Relaxed structures from a DFT study of an adlayer of CO on Al-terminated Al3Ta(110)

They can include metastable forms and reference structures, such as a clean host or a free molecule. Learned potentials proposed many of the starting structures, and made any amorphous part.

A slab (Al66C15O15Ta18), relaxed in rev-vdW-DF2 with the first 48 atoms held:
114
Lattice="10.8783 0 0 -2.7196 12.8247 0 0 0 25" pbc="T T F"
Al 1.36 2.138 6
Al 4.079 2.138 6
Al 6.799 2.138 6
Al 9.518 2.138 6
Al -1.36 6.412 6
Al 1.36 6.412 6
Al 4.079 6.412 6
Al 6.799 6.412 6
Al -1.36 10.687 6
Al 1.36 10.687 6
Al 4.079 10.687 6
Al 6.799 10.687 6
Al 0 0 7.36
Ta 2.72 0 7.36
Al 5.439 0 7.36
Ta 8.159 0 7.36
Ta 0 4.275 7.36
Al 2.72 4.275 7.36
Ta 5.439 4.275 7.36
Al 8.159 4.275 7.36
Al 0 8.55 7.36
Ta 2.72 8.55 7.36
Al 5.439 8.55 7.36
Ta 8.159 8.55 7.36
Al 1.36 2.138 8.72
Al 4.079 2.138 8.72
Al 6.799 2.138 8.72
Al 9.518 2.138 8.72
Al -1.36 6.412 8.72
Al 1.36 6.412 8.72
Al 4.079 6.412 8.72
Al 6.799 6.412 8.72
Al -1.36 10.687 8.72
Al 1.36 10.687 8.72
Al 4.079 10.687 8.72
Al 6.799 10.687 8.72
Ta 0 0 10.079
Al 2.72 0 10.079
Ta 5.439 0 10.079
Al 8.159 0 10.079
Al 0 4.275 10.079
Ta 2.72 4.275 10.079
Al 5.439 4.275 10.079
Ta 8.159 4.275 10.079
Ta 0 8.55 10.079
Al 2.72 8.55 10.079
Ta 5.439 8.55 10.079
Al 8.159 8.55 10.079
Al 4.08 2.137 11.433
Al 6.783 2.124 11.431
Al 9.519 2.138 11.405
Al 1.377 2.151 11.432
Al -1.355 6.412 11.432
Al 1.35 6.43 11.436
Al 4.072 6.413 11.409
Al 6.809 6.4 11.43
Al -1.369 10.7 11.43
Al 1.369 10.687 11.409
Al 4.091 10.67 11.436
Al 6.795 10.688 11.432
Ta 8.16 8.55 12.839
Al 0.004 0.002 12.903
Ta 2.724 0.019 12.861
Ta -0.009 4.293 12.862
Al 2.719 4.284 12.894
Ta 5.437 4.255 12.86
Al 8.157 4.274 12.903
Ta 2.721 8.55 12.881
Al 5.424 8.539 12.901
Al 0.018 8.561 12.901
Al 2.723 12.815 12.894
Ta 5.451 12.807 12.862
Al 1.277 2.109 14.134
Al 4.081 2.137 14.141
Al 9.52 2.138 14.142
Al 6.886 2.167 14.133
Al 1.434 6.361 14.142
Al 9.507 6.435 14.134
Al 6.72 6.467 14.134
Al -1.277 10.632 14.134
Al 4.009 10.739 14.142
Al 6.815 10.666 14.134
Al 4.081 6.383 14.155
Al 1.361 10.716 14.155
C 2.685 0.107 14.912
C 5.478 4.167 14.912
C -0.008 4.374 14.915
C 2.723 8.549 14.925
C 8.16 8.55 14.904
C 5.452 12.728 14.915
C 5.569 1.403 15.515
C 2.596 2.873 15.514
C 8.032 5.755 15.548
C 0.123 7.135 15.523
C 5.323 9.969 15.524
C 8.292 11.344 15.549
O 2.657 0.155 16.095
O 5.507 4.119 16.094
O 0.004 4.408 16.099
O 2.724 8.548 16.11
O 8.161 8.55 16.085
O 5.441 12.695 16.098
C 9.525 2.137 16.191
C 4.153 6.375 16.21
C 1.311 10.733 16.211
O 5.492 0.678 16.445
O 2.673 3.6 16.443
O 8.107 5.071 16.508
O 0.05 7.851 16.459
O 5.396 9.257 16.463
O 8.216 12.026 16.51
O 9.529 2.135 17.328
O 4.192 6.372 17.346
O 1.287 10.741 17.347

A slab (Al66C15O15Ta18), relaxed in rev-vdW-DF2 with the first 48 atoms held:
114
Lattice="10.8783 0 0 -2.7196 12.8247 0 0 0 25" pbc="T T F"
Al 1.36 2.138 6
Al 4.079 2.138 6
Al 6.799 2.138 6
Al 9.518 2.138 6
Al -1.36 6.412 6
Al 1.36 6.412 6
Al 4.079 6.412 6
Al 6.799 6.412 6
Al -1.36 10.687 6
Al 1.36 10.687 6
Al 4.079 10.687 6
Al 6.799 10.687 6
Al 0 0 7.36
Ta 2.72 0 7.36
Al 5.439 0 7.36
Ta 8.159 0 7.36
Ta 0 4.275 7.36
Al 2.72 4.275 7.36
Ta 5.439 4.275 7.36
Al 8.159 4.275 7.36
Al 0 8.55 7.36
Ta 2.72 8.55 7.36
Al 5.439 8.55 7.36
Ta 8.159 8.55 7.36
Al 1.36 2.138 8.72
Al 4.079 2.138 8.72
Al 6.799 2.138 8.72
Al 9.518 2.138 8.72
Al -1.36 6.412 8.72
Al 1.36 6.412 8.72
Al 4.079 6.412 8.72
Al 6.799 6.412 8.72
Al -1.36 10.687 8.72
Al 1.36 10.687 8.72
Al 4.079 10.687 8.72
Al 6.799 10.687 8.72
Ta 0 0 10.079
Al 2.72 0 10.079
Ta 5.439 0 10.079
Al 8.159 0 10.079
Al 0 4.275 10.079
Ta 2.72 4.275 10.079
Al 5.439 4.275 10.079
Ta 8.159 4.275 10.079
Ta 0 8.55 10.079
Al 2.72 8.55 10.079
Ta 5.439 8.55 10.079
Al 8.159 8.55 10.079
Al 1.364 2.137 11.432
Al 6.791 2.138 11.409
Al 9.528 2.125 11.43
Al 4.069 2.155 11.436
Al 1.35 6.425 11.43
Al 4.088 6.412 11.409
Al 6.81 6.395 11.436
Al 9.514 6.413 11.432
Al -1.36 10.687 11.405
Al 1.376 10.701 11.431
Al 4.079 10.687 11.433
Al 6.783 10.674 11.431
Ta 0 4.275 12.839
Ta 2.71 0.018 12.862
Al 5.437 0.009 12.894
Al 2.736 4.286 12.901
Ta 5.439 4.275 12.881
Al 8.142 4.264 12.901
Al 5.441 8.541 12.894
Ta 8.169 8.532 12.862
Al 0.003 8.552 12.903
Ta 2.723 8.569 12.86
Ta 5.436 12.805 12.86
Al 8.156 12.823 12.903
Al 4.152 2.086 14.143
Al 1.346 2.159 14.134
Al 9.438 2.192 14.133
Al -1.346 6.391 14.134
Al 1.441 6.358 14.133
Al 6.727 6.464 14.143
Al -1.36 10.687 14.142
Al 1.275 10.659 14.134
Al 4.08 10.687 14.141
Al 6.884 10.716 14.134
Al 6.799 2.108 14.155
Al 4.08 6.442 14.155
C 2.709 0.098 14.915
C 0 4.275 14.904
C 5.439 4.275 14.926
C 8.17 8.452 14.915
C 2.683 8.658 14.912
C 5.476 12.716 14.912
C -0.13 1.48 15.548
C 2.839 2.856 15.524
C 8.04 5.694 15.524
C 0.131 7.07 15.549
C 5.566 9.951 15.514
C 2.594 11.424 15.514
O 2.72 0.131 16.098
O 0 4.275 16.085
O 5.439 4.275 16.111
O 8.158 8.419 16.098
O 2.655 8.706 16.095
O 5.504 12.668 16.095
C 6.873 2.102 16.209
C 4.008 6.449 16.209
C -1.357 10.686 16.191
O 5.489 9.223 16.442
O 2.67 12.152 16.442
O -0.055 0.798 16.509
O 2.766 3.569 16.463
O 8.113 4.981 16.463
O 0.056 7.751 16.51
O 6.912 2.1 17.345
O 3.97 6.451 17.345
O -1.356 10.686 17.328

A slab (Al66C15O15Ta18), relaxed in rev-vdW-DF2 with the first 48 atoms held:
114
Lattice="10.8783 0 0 -2.7196 12.8247 0 0 0 25" pbc="T T F"
Al 1.36 2.138 6
Al 4.079 2.138 6
Al 6.799 2.138 6
Al 9.518 2.138 6
Al -1.36 6.412 6
Al 1.36 6.412 6
Al 4.079 6.412 6
Al 6.799 6.412 6
Al -1.36 10.687 6
Al 1.36 10.687 6
Al 4.079 10.687 6
Al 6.799 10.687 6
Al 0 0 7.36
Ta 2.72 0 7.36
Al 5.439 0 7.36
Ta 8.159 0 7.36
Ta 0 4.275 7.36
Al 2.72 4.275 7.36
Ta 5.439 4.275 7.36
Al 8.159 4.275 7.36
Al 0 8.55 7.36
Ta 2.72 8.55 7.36
Al 5.439 8.55 7.36
Ta 8.159 8.55 7.36
Al 1.36 2.138 8.72
Al 4.079 2.138 8.72
Al 6.799 2.138 8.72
Al 9.518 2.138 8.72
Al -1.36 6.412 8.72
Al 1.36 6.412 8.72
Al 4.079 6.412 8.72
Al 6.799 6.412 8.72
Al -1.36 10.687 8.72
Al 1.36 10.687 8.72
Al 4.079 10.687 8.72
Al 6.799 10.687 8.72
Ta 0 0 10.079
Al 2.72 0 10.079
Ta 5.439 0 10.079
Al 8.159 0 10.079
Al 0 4.275 10.079
Ta 2.72 4.275 10.079
Al 5.439 4.275 10.079
Ta 8.159 4.275 10.079
Ta 0 8.55 10.079
Al 2.72 8.55 10.079
Ta 5.439 8.55 10.079
Al 8.159 8.55 10.079
Al 1.351 2.138 11.409
Al 4.089 2.125 11.43
Al 6.803 2.137 11.432
Al 9.508 2.155 11.436
Al -1.351 6.412 11.409
Al 1.371 6.395 11.436
Al 4.075 6.413 11.432
Al 6.789 6.425 11.43
Al -1.36 10.687 11.433
Al 1.343 10.674 11.431
Al 4.079 10.687 11.405
Al 6.815 10.701 11.432
Ta 5.439 4.275 12.839
Al -0.002 0.009 12.894
Ta 8.148 0.018 12.862
Ta 0 4.275 12.881
Al 2.703 4.264 12.901
Al 8.175 4.286 12.901
Al 0.002 8.541 12.894
Ta 2.73 8.532 12.862
Al 5.442 8.552 12.903
Ta 8.162 8.569 12.86
Ta -0.003 12.805 12.86
Al 2.717 12.823 12.903
Al 9.591 2.086 14.142
Al 3.999 2.192 14.133
Al 6.785 2.159 14.134
Al 4.093 6.391 14.134
Al 6.88 6.358 14.133
Al 1.287 6.464 14.143
Al -1.36 10.687 14.141
Al 1.444 10.716 14.133
Al 4.08 10.687 14.142
Al 6.714 10.658 14.134
Al 1.36 2.108 14.155
Al -1.36 6.442 14.155
C 8.149 0.097 14.915
C 0 4.275 14.926
C 5.439 4.275 14.904
C 2.731 8.452 14.915
C 8.123 8.658 14.912
C 0.037 12.716 14.912
C 5.309 1.48 15.548
C 8.278 2.856 15.524
C 2.601 5.694 15.524
C 5.57 7.07 15.549
C 0.127 9.951 15.514
C 8.033 11.424 15.514
O 8.16 0.131 16.099
O 0 4.275 16.111
O 5.439 4.275 16.086
O 2.72 8.419 16.098
O 8.095 8.706 16.095
O 0.066 12.668 16.095
C 1.432 2.101 16.209
C 9.447 6.449 16.209
C 4.069 10.693 16.191
O 0.05 9.223 16.442
O 8.11 12.152 16.442
O 5.384 0.799 16.509
O 8.205 3.569 16.463
O 2.674 4.981 16.463
O 5.494 7.753 16.509
O 1.47 2.098 17.345
O 9.409 6.451 17.346
O 4.062 10.697 17.328

A slab (Al66C18O18Ta18), relaxed in rev-vdW-DF2 with the first 48 atoms held:
120
Lattice="10.8783 0 0 -2.7196 12.8247 0 0 0 25" pbc="T T F"
Al 1.36 2.138 6
Al 4.079 2.138 6
Al 6.799 2.138 6
Al 9.518 2.138 6
Al -1.36 6.412 6
Al 1.36 6.412 6
Al 4.079 6.412 6
Al 6.799 6.412 6
Al -1.36 10.687 6
Al 1.36 10.687 6
Al 4.079 10.687 6
Al 6.799 10.687 6
Al 0 0 7.36
Ta 2.72 0 7.36
Al 5.439 0 7.36
Ta 8.159 0 7.36
Ta 0 4.275 7.36
Al 2.72 4.275 7.36
Ta 5.439 4.275 7.36
Al 8.159 4.275 7.36
Al 0 8.55 7.36
Ta 2.72 8.55 7.36
Al 5.439 8.55 7.36
Ta 8.159 8.55 7.36
Al 1.36 2.138 8.72
Al 4.079 2.138 8.72
Al 6.799 2.138 8.72
Al 9.518 2.138 8.72
Al -1.36 6.412 8.72
Al 1.36 6.412 8.72
Al 4.079 6.412 8.72
Al 6.799 6.412 8.72
Al -1.36 10.687 8.72
Al 1.36 10.687 8.72
Al 4.079 10.687 8.72
Al 6.799 10.687 8.72
Ta 0 0 10.079
Al 2.72 0 10.079
Ta 5.439 0 10.079
Al 8.159 0 10.079
Al 0 4.275 10.079
Ta 2.72 4.275 10.079
Al 5.439 4.275 10.079
Ta 8.159 4.275 10.079
Ta 0 8.55 10.079
Al 2.72 8.55 10.079
Ta 5.439 8.55 10.079
Al 8.159 8.55 10.079
Al 1.346 2.135 11.404
Al 4.065 2.14 11.404
Al 6.785 2.135 11.404
Al 9.505 2.14 11.404
Al 1.346 6.415 11.405
Al 4.066 6.41 11.404
Al 6.785 6.415 11.404
Al 9.505 6.41 11.404
Al -1.374 10.69 11.405
Al 1.346 10.685 11.404
Al 4.065 10.69 11.404
Al 6.785 10.685 11.404
Ta 2.645 0 12.912
Al 5.375 0 12.941
Ta 8.085 0 12.912
Al 10.814 0 12.941
Ta -0.074 4.275 12.912
Al 2.655 4.274 12.941
Ta 5.365 4.275 12.912
Al 8.095 4.274 12.941
Al -0.064 8.549 12.941
Ta 2.645 8.55 12.912
Al 5.375 8.55 12.941
Ta 8.085 8.55 12.912
Al 4.052 2.075 14.112
Al 9.492 2.075 14.112
Al 1.332 2.199 14.112
Al 6.77 2.198 14.11
Al 1.333 6.349 14.113
Al 6.772 6.35 14.111
Al 4.051 6.473 14.111
Al 9.49 6.474 14.111
Al -1.387 10.624 14.113
Al 4.052 10.625 14.111
Al 1.331 10.748 14.111
Al 6.771 10.748 14.111
C 2.204 0 14.895
C 7.642 -0.001 14.894
C -0.518 4.275 14.894
C 4.925 4.274 14.895
C 2.205 8.549 14.895
C 7.641 8.549 14.894
C 4.37 1.658 16.042
C 9.808 1.657 16.042
C 1.649 2.618 16.041
C 7.091 2.617 16.038
C 1.648 5.933 16.044
C 7.091 5.932 16.04
C -1.071 6.894 16.04
C 4.371 6.891 16.039
C -1.072 10.208 16.043
C 4.37 10.207 16.04
C 1.65 11.166 16.04
C 7.088 11.167 16.04
O 1.915 0 16.058
O 7.352 -0.001 16.058
O -0.808 4.274 16.058
O 4.637 4.274 16.058
O 1.916 8.549 16.058
O 7.351 8.549 16.058
O 4.462 1.407 17.158
O 9.899 1.406 17.158
O 1.738 2.869 17.158
O 7.18 2.869 17.154
O 1.74 5.684 17.16
O 7.182 5.681 17.156
O -0.982 7.146 17.156
O 4.461 7.143 17.155
O -0.981 9.959 17.16
O 4.461 9.955 17.156
O 1.74 11.418 17.156
O 7.176 11.419 17.156

A slab (Al66C18O18Ta18), relaxed in rev-vdW-DF2 with the first 48 atoms held:
120
Lattice="10.8783 0 0 -2.7196 12.8247 0 0 0 25" pbc="T T F"
Al 1.36 2.138 6
Al 4.079 2.138 6
Al 6.799 2.138 6
Al 9.518 2.138 6
Al -1.36 6.412 6
Al 1.36 6.412 6
Al 4.079 6.412 6
Al 6.799 6.412 6
Al -1.36 10.687 6
Al 1.36 10.687 6
Al 4.079 10.687 6
Al 6.799 10.687 6
Al 0 0 7.36
Ta 2.72 0 7.36
Al 5.439 0 7.36
Ta 8.159 0 7.36
Ta 0 4.275 7.36
Al 2.72 4.275 7.36
Ta 5.439 4.275 7.36
Al 8.159 4.275 7.36
Al 0 8.55 7.36
Ta 2.72 8.55 7.36
Al 5.439 8.55 7.36
Ta 8.159 8.55 7.36
Al 1.36 2.138 8.72
Al 4.079 2.138 8.72
Al 6.799 2.138 8.72
Al 9.518 2.138 8.72
Al -1.36 6.412 8.72
Al 1.36 6.412 8.72
Al 4.079 6.412 8.72
Al 6.799 6.412 8.72
Al -1.36 10.687 8.72
Al 1.36 10.687 8.72
Al 4.079 10.687 8.72
Al 6.799 10.687 8.72
Ta 0 0 10.079
Al 2.72 0 10.079
Ta 5.439 0 10.079
Al 8.159 0 10.079
Al 0 4.275 10.079
Ta 2.72 4.275 10.079
Al 5.439 4.275 10.079
Ta 8.159 4.275 10.079
Ta 0 8.55 10.079
Al 2.72 8.55 10.079
Ta 5.439 8.55 10.079
Al 8.159 8.55 10.079
Al 1.346 2.139 11.397
Al 4.072 2.143 11.399
Al 6.785 2.139 11.397
Al 9.511 2.143 11.399
Al 1.346 6.41 11.397
Al 4.072 6.406 11.399
Al 6.786 6.41 11.397
Al 9.511 6.406 11.399
Al -1.371 10.683 11.429
Al 1.348 10.691 11.429
Al 4.068 10.683 11.429
Al 6.787 10.691 11.429
Al 5.377 0.019 12.886
Al 10.816 0.02 12.886
Ta -0.056 4.274 12.917
Ta 5.383 4.274 12.917
Al -0.063 8.529 12.887
Al 5.376 8.529 12.887
Ta 2.654 8.574 12.911
Ta 8.093 8.574 12.911
Ta -0.064 12.799 12.911
Ta 5.375 12.799 12.911
Al 2.668 4.276 12.958
Al 8.107 4.276 12.958
Al 4.058 2.082 14.113
Al 9.497 2.081 14.113
Al 1.342 2.164 14.101
Al 6.781 2.164 14.101
Al 1.34 6.385 14.1
Al 6.779 6.386 14.1
Al 4.058 6.468 14.115
Al 9.497 6.468 14.115
Al -1.494 10.679 14.152
Al 1.226 10.694 14.154
Al 3.945 10.679 14.152
Al 6.665 10.694 14.154
C -0.458 4.272 14.907
C 4.982 4.272 14.907
C 2.414 8.589 14.939
C 7.853 8.589 14.939
C -0.307 12.782 14.94
C 5.131 12.781 14.94
C -0.299 10.138 15.728
C 5.141 10.139 15.728
C 2.42 11.225 15.735
C 7.859 11.225 15.736
C 4.443 1.7 16.049
C 9.882 1.7 16.049
C 1.727 2.583 16.014
C 7.167 2.583 16.013
C 1.717 5.964 16.013
C 7.156 5.964 16.013
O -0.726 4.269 16.073
O 4.713 4.27 16.073
C -1.009 6.836 16.058
C 4.43 6.837 16.058
O 2.278 8.559 16.121
O 7.717 8.56 16.121
O -0.444 12.807 16.121
O 4.994 12.807 16.121
O -0.238 9.796 16.842
O 5.201 9.797 16.842
O 2.486 11.554 16.852
O 7.925 11.554 16.852
O 1.814 2.866 17.123
O 7.253 2.867 17.123
O 1.798 5.675 17.121
O 7.237 5.676 17.121
O 4.575 1.483 17.166
O 10.014 1.483 17.166
O -0.879 7.043 17.177
O 4.56 7.044 17.177

A slab (Al66C18O18Ta18), relaxed in rev-vdW-DF2 with the first 48 atoms held:
120
Lattice="10.8783 0 0 -2.7196 12.8247 0 0 0 25" pbc="T T F"
Al 1.36 2.138 6
Al 4.079 2.138 6
Al 6.799 2.138 6
Al 9.518 2.138 6
Al -1.36 6.412 6
Al 1.36 6.412 6
Al 4.079 6.412 6
Al 6.799 6.412 6
Al -1.36 10.687 6
Al 1.36 10.687 6
Al 4.079 10.687 6
Al 6.799 10.687 6
Al 0 0 7.36
Ta 2.72 0 7.36
Al 5.439 0 7.36
Ta 8.159 0 7.36
Ta 0 4.275 7.36
Al 2.72 4.275 7.36
Ta 5.439 4.275 7.36
Al 8.159 4.275 7.36
Al 0 8.55 7.36
Ta 2.72 8.55 7.36
Al 5.439 8.55 7.36
Ta 8.159 8.55 7.36
Al 1.36 2.138 8.72
Al 4.079 2.138 8.72
Al 6.799 2.138 8.72
Al 9.518 2.138 8.72
Al -1.36 6.412 8.72
Al 1.36 6.412 8.72
Al 4.079 6.412 8.72
Al 6.799 6.412 8.72
Al -1.36 10.687 8.72
Al 1.36 10.687 8.72
Al 4.079 10.687 8.72
Al 6.799 10.687 8.72
Ta 0 0 10.079
Al 2.72 0 10.079
Ta 5.439 0 10.079
Al 8.159 0 10.079
Al 0 4.275 10.079
Ta 2.72 4.275 10.079
Al 5.439 4.275 10.079
Ta 8.159 4.275 10.079
Ta 0 8.55 10.079
Al 2.72 8.55 10.079
Ta 5.439 8.55 10.079
Al 8.159 8.55 10.079
Al 1.351 2.14 11.425
Al 4.075 2.136 11.428
Al 6.79 2.14 11.425
Al 9.515 2.136 11.428
Al -1.36 6.41 11.389
Al 1.359 6.415 11.39
Al 4.079 6.41 11.389
Al 6.798 6.415 11.39
Al -1.368 10.685 11.425
Al 1.356 10.688 11.428
Al 4.071 10.685 11.425
Al 6.795 10.688 11.428
Al 5.401 0 12.841
Al 10.84 0 12.841
Ta 2.678 0 12.915
Ta 8.117 0 12.915
Ta -0.022 4.257 12.906
Al 2.696 4.287 12.895
Ta 5.417 4.256 12.907
Al 8.135 4.287 12.895
Al -0.024 8.539 12.895
Al 5.415 8.538 12.895
Ta 2.697 8.568 12.907
Ta 8.137 8.568 12.907
Al -1.339 6.434 14.1
Al 1.38 6.392 14.099
Al 4.101 6.434 14.1
Al 6.82 6.392 14.1
Al 1.3 2.128 14.151
Al 4.014 2.12 14.156
Al 6.739 2.127 14.151
Al 9.454 2.119 14.156
Al -1.42 10.697 14.15
Al 1.294 10.705 14.157
Al 4.019 10.697 14.15
Al 6.733 10.705 14.157
C -0.216 4.236 14.943
C 5.225 4.235 14.944
C 2.503 8.588 14.943
C 7.944 8.59 14.944
C 2.657 0 14.976
C 8.096 0 14.976
C -0.095 1.638 15.735
C 5.344 1.637 15.735
C 2.591 2.666 15.711
C 8.029 2.667 15.711
C -0.13 10.158 15.711
C 5.31 10.158 15.71
C 2.621 11.186 15.736
C 8.059 11.188 15.735
C 1.831 6.023 16.021
C 7.269 6.025 16.022
C -0.889 6.8 16.023
C 4.549 6.8 16.024
O -0.317 4.263 16.125
O 5.124 4.263 16.126
O 2.402 8.56 16.125
O 7.844 8.562 16.126
O 2.644 0 16.158
O 8.083 0 16.159
O 2.611 3.03 16.82
O 8.049 3.034 16.819
O -0.112 9.792 16.819
O 5.328 9.79 16.819
O -0.079 1.378 16.871
O 5.359 1.375 16.87
O 2.64 11.445 16.872
O 8.079 11.449 16.871
O 1.94 5.782 17.136
O 7.379 5.787 17.138
O -0.777 7.039 17.139
O 4.659 7.037 17.139

A slab (Al66C18O18Ta18), relaxed in rev-vdW-DF2 with the first 48 atoms held:
120
Lattice="10.8783 0 0 -2.7196 12.8247 0 0 0 25" pbc="T T F"
Al 1.36 2.138 6
Al 4.079 2.138 6
Al 6.799 2.138 6
Al 9.518 2.138 6
Al -1.36 6.412 6
Al 1.36 6.412 6
Al 4.079 6.412 6
Al 6.799 6.412 6
Al -1.36 10.687 6
Al 1.36 10.687 6
Al 4.079 10.687 6
Al 6.799 10.687 6
Al 0 0 7.36
Ta 2.72 0 7.36
Al 5.439 0 7.36
Ta 8.159 0 7.36
Ta 0 4.275 7.36
Al 2.72 4.275 7.36
Ta 5.439 4.275 7.36
Al 8.159 4.275 7.36
Al 0 8.55 7.36
Ta 2.72 8.55 7.36
Al 5.439 8.55 7.36
Ta 8.159 8.55 7.36
Al 1.36 2.138 8.72
Al 4.079 2.138 8.72
Al 6.799 2.138 8.72
Al 9.518 2.138 8.72
Al -1.36 6.412 8.72
Al 1.36 6.412 8.72
Al 4.079 6.412 8.72
Al 6.799 6.412 8.72
Al -1.36 10.687 8.72
Al 1.36 10.687 8.72
Al 4.079 10.687 8.72
Al 6.799 10.687 8.72
Ta 0 0 10.079
Al 2.72 0 10.079
Ta 5.439 0 10.079
Al 8.159 0 10.079
Al 0 4.275 10.079
Ta 2.72 4.275 10.079
Al 5.439 4.275 10.079
Ta 8.159 4.275 10.079
Ta 0 8.55 10.079
Al 2.72 8.55 10.079
Ta 5.439 8.55 10.079
Al 8.159 8.55 10.079
Al 1.357 2.137 11.421
Al 4.077 2.137 11.422
Al 6.796 2.137 11.421
Al 9.516 2.137 11.422
Al 1.357 6.412 11.422
Al 4.077 6.412 11.421
Al 6.796 6.412 11.422
Al 9.516 6.412 11.421
Al -1.362 10.687 11.422
Al 1.357 10.687 11.421
Al 4.077 10.687 11.422
Al 6.796 10.687 11.421
Al 5.434 -0.001 12.848
Al 10.873 -0.001 12.847
Al 2.715 4.274 12.847
Al 8.154 4.274 12.847
Al -0.005 8.549 12.847
Al 5.434 8.549 12.847
Ta 2.714 -0.001 12.911
Ta 8.153 -0.001 12.911
Ta -0.005 4.274 12.911
Ta 5.434 4.274 12.911
Ta 2.714 8.549 12.911
Ta 8.153 8.549 12.911
Al 1.353 2.136 14.152
Al 4.072 2.136 14.152
Al 6.792 2.136 14.152
Al 9.512 2.136 14.152
Al 1.353 6.411 14.152
Al 4.073 6.411 14.152
Al 6.792 6.411 14.152
Al 9.512 6.411 14.152
Al -1.367 10.686 14.152
Al 1.353 10.686 14.152
Al 4.072 10.686 14.152
Al 6.792 10.686 14.152
C -0.008 4.272 14.974
C 5.431 4.272 14.974
C 2.713 8.547 14.974
C 8.152 8.547 14.974
C -0.007 12.822 14.975
C 5.433 12.822 14.974
C -0.006 1.641 15.728
C 5.432 1.642 15.728
C 2.712 2.627 15.73
C 8.152 2.626 15.73
C 2.713 5.917 15.728
C 8.153 5.917 15.728
C -0.006 6.902 15.729
C 5.433 6.902 15.729
C -0.004 10.192 15.728
C 5.435 10.192 15.728
C 2.716 11.177 15.729
C 8.156 11.176 15.73
O -0.01 4.272 16.154
O 5.43 4.272 16.154
O 2.711 8.547 16.154
O 8.15 8.546 16.154
O -0.008 12.822 16.155
O 5.431 12.822 16.155
O -0.008 1.369 16.861
O 5.431 1.37 16.861
O 2.712 2.895 16.864
O 8.151 2.894 16.864
O 2.712 5.645 16.861
O 8.151 5.644 16.861
O -0.007 7.17 16.863
O 5.433 7.17 16.863
O -0.006 9.92 16.861
O 5.433 9.92 16.861
O 2.714 11.445 16.863
O 8.153 11.444 16.864

A slab (Al66C19O19Ta18), relaxed in rev-vdW-DF2 with the first 48 atoms held:
122
Lattice="10.8783 0 0 -2.7196 12.8247 0 0 0 25" pbc="T T F"
Al 1.36 2.138 6
Al 4.079 2.138 6
Al 6.799 2.138 6
Al 9.518 2.138 6
Al -1.36 6.412 6
Al 1.36 6.412 6
Al 4.079 6.412 6
Al 6.799 6.412 6
Al -1.36 10.687 6
Al 1.36 10.687 6
Al 4.079 10.687 6
Al 6.799 10.687 6
Al 0 0 7.36
Ta 2.72 0 7.36
Al 5.439 0 7.36
Ta 8.159 0 7.36
Ta 0 4.275 7.36
Al 2.72 4.275 7.36
Ta 5.439 4.275 7.36
Al 8.159 4.275 7.36
Al 0 8.55 7.36
Ta 2.72 8.55 7.36
Al 5.439 8.55 7.36
Ta 8.159 8.55 7.36
Al 1.36 2.138 8.72
Al 4.079 2.138 8.72
Al 6.799 2.138 8.72
Al 9.518 2.138 8.72
Al -1.36 6.412 8.72
Al 1.36 6.412 8.72
Al 4.079 6.412 8.72
Al 6.799 6.412 8.72
Al -1.36 10.687 8.72
Al 1.36 10.687 8.72
Al 4.079 10.687 8.72
Al 6.799 10.687 8.72
Ta 0 0 10.079
Al 2.72 0 10.079
Ta 5.439 0 10.079
Al 8.159 0 10.079
Al 0 4.275 10.079
Ta 2.72 4.275 10.079
Al 5.439 4.275 10.079
Ta 8.159 4.275 10.079
Ta 0 8.55 10.079
Al 2.72 8.55 10.079
Ta 5.439 8.55 10.079
Al 8.159 8.55 10.079
Al 1.341 2.138 11.401
Al 6.785 2.147 11.413
Al 4.054 2.151 11.418
Al -1.356 6.447 11.388
Al 1.347 6.424 11.406
Al 4.047 6.385 11.422
Al 6.754 6.414 11.448
Al -1.384 10.686 11.407
Al 1.335 10.679 11.403
Al 4.057 10.68 11.403
Al 6.786 10.681 11.408
Al 9.5 2.14 11.474
Al 8.221 4.391 12.632
Ta 8.066 0.039 12.925
Ta -0.03 4.29 12.877
Al 2.625 4.269 12.914
Ta 2.654 8.554 12.937
Ta -0.105 12.811 12.912
Al 2.617 12.753 12.904
Al 10.774 0.04 13.007
Ta 8.063 8.484 12.977
Al -0.067 8.567 12.962
Al 5.373 8.562 12.965
Ta 5.306 4.242 13.079
Al 6.56 2.017 14.125
Al 1.205 2.164 14.103
Al 1.349 6.378 14.123
Al -1.293 6.48 14.125
Al 4.076 6.491 14.134
Al -1.425 10.623 14.115
Al 1.305 10.741 14.131
Al 4.043 10.665 14.116
Al 6.752 10.75 14.118
Al 3.959 2.001 14.153
C 7.156 4.209 14.228
Al 9.339 2.207 14.292
Al 6.829 6.254 14.305
C 7.707 0.121 14.923
C -0.438 4.268 14.862
C 2.202 8.559 14.912
C -0.531 12.811 14.897
O 7.713 3.11 15.047
C 4.621 4.229 15.014
C 7.6 8.501 14.958
C 4.592 1.541 15.966
C 1.786 2.603 15.961
O -0.644 4.267 16.049
C -1.11 10.185 16.037
C 7.046 11.153 16.048
O 7.426 0.173 16.089
C 1.65 5.982 16.073
C -1.106 6.807 16.09
C 4.349 6.946 16.058
O 7.312 8.517 16.119
O 1.896 8.573 16.073
C 4.311 10.336 16.07
C 1.566 11.151 16.076
O -0.827 12.813 16.058
C 9.809 1.705 16.241
O 4.436 4.287 16.186
C 7.051 5.909 16.294
O 4.844 1.374 17.081
O 1.95 2.88 17.064
O -1.04 9.908 17.148
O 1.74 5.75 17.192
O -1.029 7.092 17.2
O 4.435 7.271 17.158
O 4.364 10.107 17.193
O 1.622 11.396 17.195
O 7.152 11.403 17.164
O 10.128 1.389 17.288
O 7.127 5.434 17.334
C 7.348 2.592 18.746
O 6.636 2.881 19.579
